Relaxed crystal structures

CdBeTe2 (Pna21), relaxed in r2SCAN:
{"group": "Pna2_1", "cell": {"a": 7.369, "b": 8.653, "c": 7.076}, "sites": [["Cd", "4a", 0.0874, 0.1231, 0], ["Be", "4a", 0.0734, 0.626, 0.0022], ["Te", "4a", 0.0593, 0.6022, 0.6539], ["Te", "4a", 0.1064, 0.1479, 0.6017]]}

Be2PoTe (Pna21), relaxed in r2SCAN:
{"group": "Pna2_1", "cell": {"a": 7.026, "b": 8.123, "c": 6.703}, "sites": [["Po", "4a", 0.0846, 0.1246, 0], ["Te", "4a", 0.0811, 0.6253, 0.0004], ["Be", "4a", 0.0778, 0.6191, 0.6333], ["Be", "4a", 0.0895, 0.131, 0.6201]]}

Be2TeSe (Pna21), relaxed in r2SCAN:
{"group": "Pna2_1", "cell": {"a": 6.603, "b": 7.627, "c": 6.297}, "sites": [["Te", "4a", 0.087, 0.1239, 0], ["Se", "4a", 0.0781, 0.626, 0.0005], ["Be", "4a", 0.0707, 0.6117, 0.6411], ["Be", "4a", 0.0975, 0.1381, 0.6123]]}

Be2SbI (Pna21), relaxed in r2SCAN:
{"group": "Pna2_1", "cell": {"a": 7.069, "b": 8.13, "c": 6.732}, "sites": [["I", "4a", 0.0838, 0.1262, 0], ["Sb", "4a", 0.0882, 0.6237, 0.0009], ["Be", "4a", 0.0691, 0.6064, 0.6465], ["Be", "4a", 0.0921, 0.1452, 0.6091]]}

Be3Sb2 (Ia-3), no spin, relaxed in r2SCAN:
{"group": "Ia-3", "cell": {"a": 11.519}, "sites": [["Sb", "8b", 0.25, 0.25, 0.25], ["Sb", "24d", 1.0004, 0, 0.25], ["Be", "48e", 0.3776, 0.126, 0.3722]]}

BeSiP2 (Pna21), relaxed in r2SCAN:
{"group": "Pna2_1", "cell": {"a": 6.228, "b": 7.205, "c": 5.956}, "sites": [["Si", "4a", 0.0819, 0.1255, 0], ["Be", "4a", 0.0854, 0.6245, -0.0006], ["P", "4a", 0.0799, 0.618, 0.6327], ["P", "4a", 0.0857, 0.1323, 0.6192]]}

Be2PoTe (I-42d), relaxed in r2SCAN:
{"group": "I-42d", "cell": {"a": 5.763, "c": 11.515}, "sites": [["Po", "4a", 0, 0, 0], ["Te", "4b", 0, 0, 0.5], ["Be", "8d", 0.2626, 0.25, 0.125]]}

Be2PoTe (P-4m2), relaxed in r2SCAN:
{"group": "P-4m2", "cell": {"a": 4.072, "c": 5.768}, "sites": [["Po", "1a", 0, 0, 0], ["Te", "1c", 0.5, 0.5, 0.5], ["Be", "2g", 0, 0.5, 0.2592]]}
